Relaxed structures from a DFT study of Cp adsorbed on Al/Ni-terminated NiAl(110) precovered with 2.4 Ni(Cp) per nm²

They can include metastable forms and reference structures, such as a clean host or a free molecule. Learned potentials proposed many of the starting structures, and made any amorphous part.

A slab (Al56C25H25Ni60), relaxed in rev-vdW-DF2 with the first 56 atoms held:
166
Lattice="14.112 0 0 -4.704 11.6418 0 0 0 22.5" pbc="T T F"
Ni 0 0 6
Ni 7.056 0 6
Al 4.704 0.832 6
Al 11.76 0.832 6
Ni 2.352 1.663 6
Ni 9.408 1.663 6
Al 0 2.495 6
Al 7.056 2.495 6
Ni 4.704 3.326 6
Ni 11.76 3.326 6
Al 2.352 4.158 6
Al 9.408 4.158 6
Ni 0 4.989 6
Ni 7.056 4.989 6
Al -2.352 5.821 6
Al 4.704 5.821 6
Ni 2.352 6.652 6
Ni 9.408 6.652 6
Al 0 7.484 6
Al 7.056 7.484 6
Ni -2.352 8.316 6
Ni 4.704 8.316 6
Al 2.352 9.147 6
Al 9.408 9.147 6
Ni 0 9.979 6
Ni 7.056 9.979 6
Al -2.352 10.81 6
Al 4.704 10.81 6
Ni 3.528 0 8.037
Ni 10.584 0 8.037
Al 1.176 0.832 8.037
Al 8.232 0.832 8.037
Ni 5.88 1.663 8.037
Ni 12.936 1.663 8.037
Al 3.528 2.495 8.037
Al 10.584 2.495 8.037
Ni 1.176 3.326 8.037
Ni 8.232 3.326 8.037
Al -1.176 4.158 8.037
Al 5.88 4.158 8.037
Ni 3.528 4.989 8.037
Ni 10.584 4.989 8.037
Al 1.176 5.821 8.037
Al 8.232 5.821 8.037
Ni -1.176 6.652 8.037
Ni 5.88 6.652 8.037
Al 3.528 7.484 8.037
Al 10.584 7.484 8.037
Ni 1.176 8.316 8.037
Ni 8.232 8.316 8.037
Al -1.176 9.147 8.037
Al 5.88 9.147 8.037
Ni -3.528 9.979 8.037
Ni 3.528 9.979 8.037
Al 1.176 10.81 8.037
Al 8.232 10.81 8.037
Ni 7.058 0.007 10.035
Al 4.687 0.824 10.035
Al 11.767 0.858 10.03
Ni 2.314 1.645 10.041
Al 7.057 2.487 10.046
Al 2.353 4.157 10.047
Al -2.344 5.839 10.005
Ni 9.391 6.662 10.048
Al 2.34 9.149 9.99
Ni 7.054 9.99 10.048
Ni 0.01 0.017 10.061
Ni 9.41 1.685 10.08
Al -0.019 2.496 10.067
Ni 4.708 3.356 10.112
Ni 11.766 3.351 10.086
Al 9.407 4.167 10.074
Ni -0.006 4.981 10.079
Ni 7.048 5.009 10.13
Al 4.701 5.827 10.128
Ni 2.327 6.617 10.081
Al -0.02 7.477 10.057
Al 7.054 7.487 10.092
Ni -2.35 8.338 10.054
Ni 4.747 8.329 10.073
Al 9.408 9.162 10.052
Ni -0.037 9.964 10.058
Al -2.365 10.811 10.055
Al 4.709 10.838 10.07
Ni 10.713 5.048 11.941
Ni 1.205 8.356 11.93
Ni 3.425 9.97 11.927
Ni 10.648 0.135 11.977
Ni 5.869 1.611 11.95
Ni 12.866 1.673 12.014
Ni 8.208 3.251 11.992
Ni 1.176 3.355 11.956
Ni -1.251 6.613 11.987
Ni 8.246 8.363 11.982
Ni -3.519 10.008 11.992
Ni -1.211 11.609 11.978
Al 3.511 2.42 12.076
Ni 3.411 4.935 12.092
Ni 5.869 6.804 12.117
Al 3.494 7.548 12.051
Al 10.567 7.526 12.149
Al 1.146 10.819 12.137
Al 5.932 4.082 12.184
Al 8.299 5.809 12.202
Al 5.874 9.296 12.211
Al 8.249 10.835 12.162
Al 8.238 0.787 12.289
Al 1.145 0.86 12.284
Al 10.546 2.599 12.316
Al 1.072 5.891 12.252
Al -1.187 9.117 12.277
Al -1.126 4.112 12.361
Ni 9.424 4.375 13.849
Ni 4.693 10.736 13.806
Ni 0.114 2.437 13.925
Ni -0.006 7.599 13.861
C 3.538 5.763 14.037
C 4.577 6.812 13.972
C 5.861 6.173 14.111
C 4.216 4.514 14.165
C 5.646 4.736 14.225
H 4.41 7.829 14.337
H 2.54 5.966 14.424
H 3.753 3.586 14.493
H 6.725 6.696 14.51
H 6.329 4.068 14.749
H 11.277 0.788 14.931
H 2.583 1.377 15.024
H 11.964 4.828 14.986
H 0.491 10.222 14.97
H 10.202 6.883 15.063
C 10.48 0.118 15.238
C 0.284 9.188 15.24
H 8.647 1.426 15.25
C 1.612 1.787 15.295
C 10.919 4.76 15.269
C 9.986 5.84 15.287
C 9.091 0.445 15.378
H 2.328 8.283 15.376
H -1.958 9.164 15.386
H -4.374 11.588 15.426
C 0.42 1.027 15.514
C 1.301 3.163 15.531
H 1.992 3.997 15.48
C 1.252 8.161 15.459
C -1.014 8.628 15.455
H 6.866 9.809 15.477
C 5.929 10.362 15.488
C 10.228 3.572 15.648
C 8.719 5.315 15.678
C 3.687 10.888 15.709
H 10.668 2.592 15.774
C 0.553 6.968 15.821
C -0.844 7.259 15.814
C 4.637 9.829 15.787
C -0.612 1.932 15.898
C -0.071 3.25 15.908
C 8.863 3.915 15.889
H 7.819 5.89 15.867
H 2.62 10.805 15.899
H 1.003 6.022 16.113
H -1.64 6.576 16.087
H 4.43 8.809 16.102
H 12.5 1.655 16.209
H 8.083 3.243 16.24
H -0.592 4.151 16.215

A slab (Al56C25H25Ni60), relaxed in rev-vdW-DF2 with the first 56 atoms held:
166
Lattice="14.112 0 0 -4.704 11.6418 0 0 0 22.5" pbc="T T F"
Ni 0 0 6
Ni 7.056 0 6
Al 4.704 0.832 6
Al 11.76 0.832 6
Ni 2.352 1.663 6
Ni 9.408 1.663 6
Al 0 2.495 6
Al 7.056 2.495 6
Ni 4.704 3.326 6
Ni 11.76 3.326 6
Al 2.352 4.158 6
Al 9.408 4.158 6
Ni 0 4.989 6
Ni 7.056 4.989 6
Al -2.352 5.821 6
Al 4.704 5.821 6
Ni 2.352 6.652 6
Ni 9.408 6.652 6
Al 0 7.484 6
Al 7.056 7.484 6
Ni -2.352 8.316 6
Ni 4.704 8.316 6
Al 2.352 9.147 6
Al 9.408 9.147 6
Ni 0 9.979 6
Ni 7.056 9.979 6
Al -2.352 10.81 6
Al 4.704 10.81 6
Ni 3.528 0 8.037
Ni 10.584 0 8.037
Al 1.176 0.832 8.037
Al 8.232 0.832 8.037
Ni 5.88 1.663 8.037
Ni 12.936 1.663 8.037
Al 3.528 2.495 8.037
Al 10.584 2.495 8.037
Ni 1.176 3.326 8.037
Ni 8.232 3.326 8.037
Al -1.176 4.158 8.037
Al 5.88 4.158 8.037
Ni 3.528 4.989 8.037
Ni 10.584 4.989 8.037
Al 1.176 5.821 8.037
Al 8.232 5.821 8.037
Ni -1.176 6.652 8.037
Ni 5.88 6.652 8.037
Al 3.528 7.484 8.037
Al 10.584 7.484 8.037
Ni 1.176 8.316 8.037
Ni 8.232 8.316 8.037
Al -1.176 9.147 8.037
Al 5.88 9.147 8.037
Ni -3.528 9.979 8.037
Ni 3.528 9.979 8.037
Al 1.176 10.81 8.037
Al 8.232 10.81 8.037
Al 11.779 0.864 10.013
Al 7.072 2.485 10.036
Al 2.365 4.155 10.038
Ni -0.019 4.963 10.026
Al -2.352 5.832 10.004
Ni 9.389 6.658 10.049
Ni -2.367 8.323 10.03
Al 9.396 9.153 10.036
Ni -0.015 9.975 10.039
Ni 7.051 9.988 10.04
Ni 0.014 0.012 10.056
Al 4.694 0.809 10.064
Ni 2.339 1.618 10.061
Ni 9.415 1.685 10.077
Al -0.005 2.486 10.055
Ni 4.722 3.347 10.099
Ni 11.775 3.353 10.091
Al 9.416 4.168 10.083
Ni 7.05 5.006 10.13
Al 4.698 5.827 10.137
Ni 2.335 6.654 10.081
Al -0.012 7.487 10.052
Al 7.042 7.482 10.098
Ni 4.73 8.329 10.085
Al 2.325 9.15 10.053
Al -2.354 10.812 10.084
Al 4.709 10.838 10.066
Ni 2.35 11.631 10.075
Ni 10.669 0.155 11.943
Ni 5.915 1.642 11.943
Ni 1.189 3.323 11.933
Ni -1.221 6.589 11.947
Ni 12.881 1.683 12
Ni 8.215 3.25 11.995
Ni 10.739 5.05 11.968
Ni 1.105 8.341 12.03
Ni 8.242 8.362 11.977
Ni -3.603 9.988 11.975
Ni 3.503 9.973 11.962
Al 3.528 2.417 12.069
Ni 3.4 4.947 12.099
Al 1.094 5.833 12.078
Ni 5.864 6.797 12.145
Al 3.47 7.545 12.073
Al -1.297 9.071 12.106
Ni -1.168 11.584 12.072
Al 5.939 4.089 12.181
Al 8.296 5.81 12.201
Al 10.551 7.501 12.156
Al 5.897 9.281 12.207
Al 1.235 10.848 12.233
Al 8.227 10.846 12.159
Al 1.151 0.844 12.278
Al 8.288 0.796 12.323
Al 10.557 2.604 12.322
Al -1.107 4.112 12.381
Ni 4.861 10.792 13.822
Ni 0.133 2.447 13.906
Ni 9.402 4.381 13.856
Ni -0.095 9.866 13.862
C 3.488 5.852 14.027
C 4.599 6.829 14.009
C 4.068 4.549 14.115
C 5.831 6.096 14.133
C 5.518 4.67 14.192
H 2.503 6.111 14.422
H 4.481 7.843 14.393
H 3.536 3.674 14.481
H 6.733 6.532 14.559
H 6.122 3.953 14.748
H 11.631 5.769 15
H 2.68 1.775 15.074
H -0.814 7.367 15.066
H 7.428 10.976 15.128
H 10.438 1.438 15.221
H 9.21 6.953 15.227
C 1.656 2.043 15.327
C 10.702 5.274 15.271
C -0.561 8.396 15.31
H -2.555 9.422 15.332
C 6.359 10.932 15.322
H 0.652 0.034 15.436
C 10.173 0.402 15.387
C 9.421 5.895 15.376
C -1.475 9.479 15.448
C 0.581 1.118 15.509
C 1.145 3.36 15.542
H 1.71 4.286 15.509
H 1.675 8.315 15.473
C 0.763 8.904 15.515
H 11.344 3.159 15.584
C 10.544 3.888 15.569
H 6.011 8.741 15.623
C 5.601 9.746 15.554
C -0.717 10.657 15.739
C 4.156 11.548 15.657
H 7.964 0.51 15.774
C -0.589 1.867 15.837
C 8.479 4.889 15.753
C 4.238 10.124 15.754
C 0.663 10.3 15.798
H 3.579 0.006 15.918
C -0.238 3.251 15.861
C 9.166 3.651 15.863
H 7.431 5.051 15.982
H 3.418 9.452 15.984
H 1.482 10.974 16.025
H 12.555 1.443 16.082
H -0.888 4.08 16.129
H 8.724 2.704 16.161

A slab (Al56C25H25Ni60), relaxed in rev-vdW-DF2 with the first 56 atoms held:
166
Lattice="14.112 0 0 -4.704 11.6418 0 0 0 22.5" pbc="T T F"
Ni 0 0 6
Ni 7.056 0 6
Al 4.704 0.832 6
Al 11.76 0.832 6
Ni 2.352 1.663 6
Ni 9.408 1.663 6
Al 0 2.495 6
Al 7.056 2.495 6
Ni 4.704 3.326 6
Ni 11.76 3.326 6
Al 2.352 4.158 6
Al 9.408 4.158 6
Ni 0 4.989 6
Ni 7.056 4.989 6
Al -2.352 5.821 6
Al 4.704 5.821 6
Ni 2.352 6.652 6
Ni 9.408 6.652 6
Al 0 7.484 6
Al 7.056 7.484 6
Ni -2.352 8.316 6
Ni 4.704 8.316 6
Al 2.352 9.147 6
Al 9.408 9.147 6
Ni 0 9.979 6
Ni 7.056 9.979 6
Al -2.352 10.81 6
Al 4.704 10.81 6
Ni 3.528 0 8.037
Ni 10.584 0 8.037
Al 1.176 0.832 8.037
Al 8.232 0.832 8.037
Ni 5.88 1.663 8.037
Ni 12.936 1.663 8.037
Al 3.528 2.495 8.037
Al 10.584 2.495 8.037
Ni 1.176 3.326 8.037
Ni 8.232 3.326 8.037
Al -1.176 4.158 8.037
Al 5.88 4.158 8.037
Ni 3.528 4.989 8.037
Ni 10.584 4.989 8.037
Al 1.176 5.821 8.037
Al 8.232 5.821 8.037
Ni -1.176 6.652 8.037
Ni 5.88 6.652 8.037
Al 3.528 7.484 8.037
Al 10.584 7.484 8.037
Ni 1.176 8.316 8.037
Ni 8.232 8.316 8.037
Al -1.176 9.147 8.037
Al 5.88 9.147 8.037
Ni -3.528 9.979 8.037
Ni 3.528 9.979 8.037
Al 1.176 10.81 8.037
Al 8.232 10.81 8.037
Al 0.027 2.508 10.023
Al 2.361 4.153 10.042
Ni 0.032 5.02 10.035
Al 11.741 5.784 10.046
Al 7.077 7.508 10.002
Ni -2.321 8.31 10.032
Ni 4.676 8.293 10.035
Al 9.43 9.151 10.015
Ni 7.075 10.006 10.038
Al -2.35 10.797 10.038
Al 4.681 10.793 10.025
Ni 2.309 11.63 10.035
Ni -0.001 0 10.057
Al 4.692 0.821 10.089
Al 11.772 0.818 10.094
Ni 2.377 1.664 10.052
Ni 9.426 1.674 10.099
Al 7.077 2.509 10.054
Ni 4.707 3.321 10.08
Ni 11.74 3.302 10.088
Al 9.406 4.142 10.133
Ni 7.065 4.972 10.135
Al 4.681 5.803 10.075
Ni 2.334 6.638 10.095
Ni 9.408 6.612 10.089
Al 0.019 7.499 10.077
Al 2.333 9.137 10.055
Ni 0.001 9.977 10.099
Ni -1.21 6.612 11.918
Ni 5.939 6.75 11.889
Ni 8.278 8.391 11.92
Ni 5.92 1.724 11.953
Ni 13.099 1.732 11.989
Ni 1.231 3.338 11.974
Ni 3.385 4.92 12.041
Ni 3.481 9.94 11.965
Ni -3.529 9.965 11.963
Ni -1.255 11.533 12.009
Ni 5.75 11.54 11.997
Al 8.189 0.754 12.097
Ni 8.216 3.244 12.124
Al -1.079 4.151 12.089
Ni 10.674 4.897 12.119
Al 10.601 7.507 12.072
Ni 1.229 8.362 12.051
Al 5.879 9.144 12.107
Al 1.212 0.825 12.158
Al 10.704 2.332 12.223
Al 5.772 4.258 12.238
Al 8.184 5.932 12.168
Al 3.539 7.444 12.224
Al 8.232 10.832 12.209
Al 3.544 2.436 12.285
Al -1.163 9.091 12.314
Al 1.141 10.854 12.347
Al 1.126 5.871 12.371
Ni 11.897 0.662 13.802
Ni 4.707 0.885 13.845
Ni 4.771 6.009 13.817
Ni -0.201 7.417 13.915
C 10.395 3.942 14.042
C 9.161 3.12 14.057
C 8.05 4.011 14.127
C 9.992 5.314 14.103
C 8.538 5.388 14.174
H 9.145 2.103 14.45
H 11.333 3.575 14.459
H 7.077 3.709 14.506
H 10.633 6.097 14.486
H 8.04 6.152 14.768
H 4.378 8.74 14.809
H 2.441 6.912 15.113
C 4.522 7.707 15.123
H 7.62 9.753 15.099
H -4.454 11.52 15.094
H 5.249 3.328 15.217
H -2.818 7.743 15.156
C 13.318 0.115 15.289
H -1.604 5.28 15.322
C 3.487 6.743 15.318
C 7.533 10.82 15.291
C 4.995 2.29 15.389
H 2.744 2.361 15.38
C 5.764 7.078 15.425
C -1.772 7.527 15.364
H 6.737 7.561 15.384
C 3.661 1.779 15.46
C -1.137 6.252 15.455
C 5.9 1.201 15.56
H 6.986 1.262 15.568
C 12.786 1.404 15.597
C -0.794 8.525 15.633
C 6.333 11.531 15.598
C 5.129 0.012 15.732
C 3.745 0.371 15.668
H -0.751 2.324 15.68
H -0.985 9.587 15.652
H 5.339 11.098 15.685
C 11.38 1.26 15.802
C 4.083 5.529 15.762
C 5.496 5.737 15.83
C 0.231 6.466 15.791
H -1.815 11.351 15.773
C 0.444 7.876 15.899
H 0.835 10.664 15.906
H 3.551 4.62 16.032
H 0.959 5.68 15.974
H 10.698 2.047 16.11
H 6.236 5.029 16.195
H 1.374 8.366 16.176

A slab (Al56C25H25Ni60), relaxed in rev-vdW-DF2 with the first 56 atoms held:
166
Lattice="14.112 0 0 -4.704 11.6418 0 0 0 22.5" pbc="T T F"
Ni 0 0 6
Ni 7.056 0 6
Al 4.704 0.832 6
Al 11.76 0.832 6
Ni 2.352 1.663 6
Ni 9.408 1.663 6
Al 0 2.495 6
Al 7.056 2.495 6
Ni 4.704 3.326 6
Ni 11.76 3.326 6
Al 2.352 4.158 6
Al 9.408 4.158 6
Ni 0 4.989 6
Ni 7.056 4.989 6
Al -2.352 5.821 6
Al 4.704 5.821 6
Ni 2.352 6.652 6
Ni 9.408 6.652 6
Al 0 7.484 6
Al 7.056 7.484 6
Ni -2.352 8.316 6
Ni 4.704 8.316 6
Al 2.352 9.147 6
Al 9.408 9.147 6
Ni 0 9.979 6
Ni 7.056 9.979 6
Al -2.352 10.81 6
Al 4.704 10.81 6
Ni 3.528 0 8.037
Ni 10.584 0 8.037
Al 1.176 0.832 8.037
Al 8.232 0.832 8.037
Ni 5.88 1.663 8.037
Ni 12.936 1.663 8.037
Al 3.528 2.495 8.037
Al 10.584 2.495 8.037
Ni 1.176 3.326 8.037
Ni 8.232 3.326 8.037
Al -1.176 4.158 8.037
Al 5.88 4.158 8.037
Ni 3.528 4.989 8.037
Ni 10.584 4.989 8.037
Al 1.176 5.821 8.037
Al 8.232 5.821 8.037
Ni -1.176 6.652 8.037
Ni 5.88 6.652 8.037
Al 3.528 7.484 8.037
Al 10.584 7.484 8.037
Ni 1.176 8.316 8.037
Ni 8.232 8.316 8.037
Al -1.176 9.147 8.037
Al 5.88 9.147 8.037
Ni -3.528 9.979 8.037
Ni 3.528 9.979 8.037
Al 1.176 10.81 8.037
Al 8.232 10.81 8.037
Al 11.756 0.832 10.013
Al -0.011 2.509 10.035
Ni 4.708 3.325 10.031
Ni 11.73 3.316 10.034
Ni 0.018 5.008 10.04
Al -2.353 5.826 9.998
Ni 9.369 6.631 10.036
Al 7.06 7.482 10.031
Ni 4.737 8.331 10.042
Al 2.355 9.163 10.008
Ni 7.036 9.956 10.047
Ni 7.055 0.036 10.068
Al 4.693 0.835 10.125
Ni 2.355 1.661 10.102
Ni 9.398 1.661 10.092
Al 7.048 2.491 10.093
Al 9.389 4.142 10.056
Al 2.366 4.167 10.052
Ni 7.062 4.997 10.082
Al 4.71 5.82 10.08
Ni 2.362 6.629 10.085
Al 0.014 7.482 10.07
Ni -2.338 8.352 10.079
Al 9.417 9.148 10.085
Ni -0.043 9.995 10.089
Al -2.37 10.81 10.098
Al 4.699 10.823 10.086
Ni -4.682 11.639 10.103
Ni 12.876 1.677 11.938
Ni 1.147 3.382 11.941
Ni 10.619 4.993 11.906
Ni 10.662 0.094 11.981
Ni 8.255 3.293 12.024
Ni 3.491 5.014 12.032
Ni -1.264 6.574 11.969
Ni 5.954 6.722 11.973
Ni 8.18 8.271 11.974
Ni 1.288 8.378 11.965
Ni 3.472 9.944 11.976
Ni 5.882 1.711 12.08
Al 3.497 2.482 12.134
Al -1.175 4.137 12.133
Al 10.547 7.439 12.067
Al 3.58 7.483 12.125
Al 1.19 10.845 12.141
Al 8.203 10.792 12.085
Ni -1.244 11.547 12.113
Al 1.091 0.939 12.167
Al 5.938 4.216 12.155
Al -1.089 8.993 12.21
Ni -3.519 9.925 12.153
Al 8.255 0.796 12.329
Al 8.274 5.783 12.337
Al 1.138 5.867 12.254
Al 5.864 9.196 12.299
Al 10.57 2.539 12.352
Ni 0.06 7.442 13.822
Ni 4.747 10.781 13.839
Ni 4.523 3.604 13.871
Ni 9.566 4.264 13.918
C -2.519 10.181 14.095
C -1.854 11.482 14.166
C -3.927 10.38 14.296
H -2.008 9.258 14.384
C 1.811 0.8 14.477
H -0.832 11.596 14.53
C 0.579 0.141 14.56
H 9.483 9.593 14.568
H 1.979 1.858 14.666
H 11.253 6.425 14.715
H 13.736 0.615 14.784
H 2.525 8.25 14.967
H 12.141 3.903 15.115
H 6.518 5.223 15.115
H 1.855 5.624 15.145
C 10.662 5.605 15.115
C 1.553 7.851 15.239
H 11.211 0.808 15.331
H 6.689 2.519 15.31
C 11.139 4.273 15.326
C 5.705 4.541 15.343
C 1.197 6.469 15.321
C 10.461 0.03 15.448
H 6.988 9.79 15.392
C 5.793 3.116 15.452
C 9.294 5.652 15.524
H 3.963 5.927 15.537
H 8.655 6.534 15.517
C 6.013 10.267 15.464
C 9.049 0.223 15.594
H 8.531 1.177 15.635
C 4.347 4.911 15.559
C 0.392 8.624 15.551
C 4.762 9.591 15.61
H 0.338 9.71 15.597
C -0.181 6.391 15.678
H 4.634 8.513 15.672
C 3.734 10.579 15.692
C 4.486 2.617 15.754
C 3.593 3.725 15.821
H -0.743 5.48 15.849
C -0.679 7.718 15.826
H 2.672 10.392 15.824
H 4.227 1.578 15.938
C 10.072 3.507 15.878
C 8.934 4.353 15.996
H 2.532 3.678 16.058
H -1.683 7.986 16.148
H 10.135 2.479 16.214
H 7.981 4.073 16.43
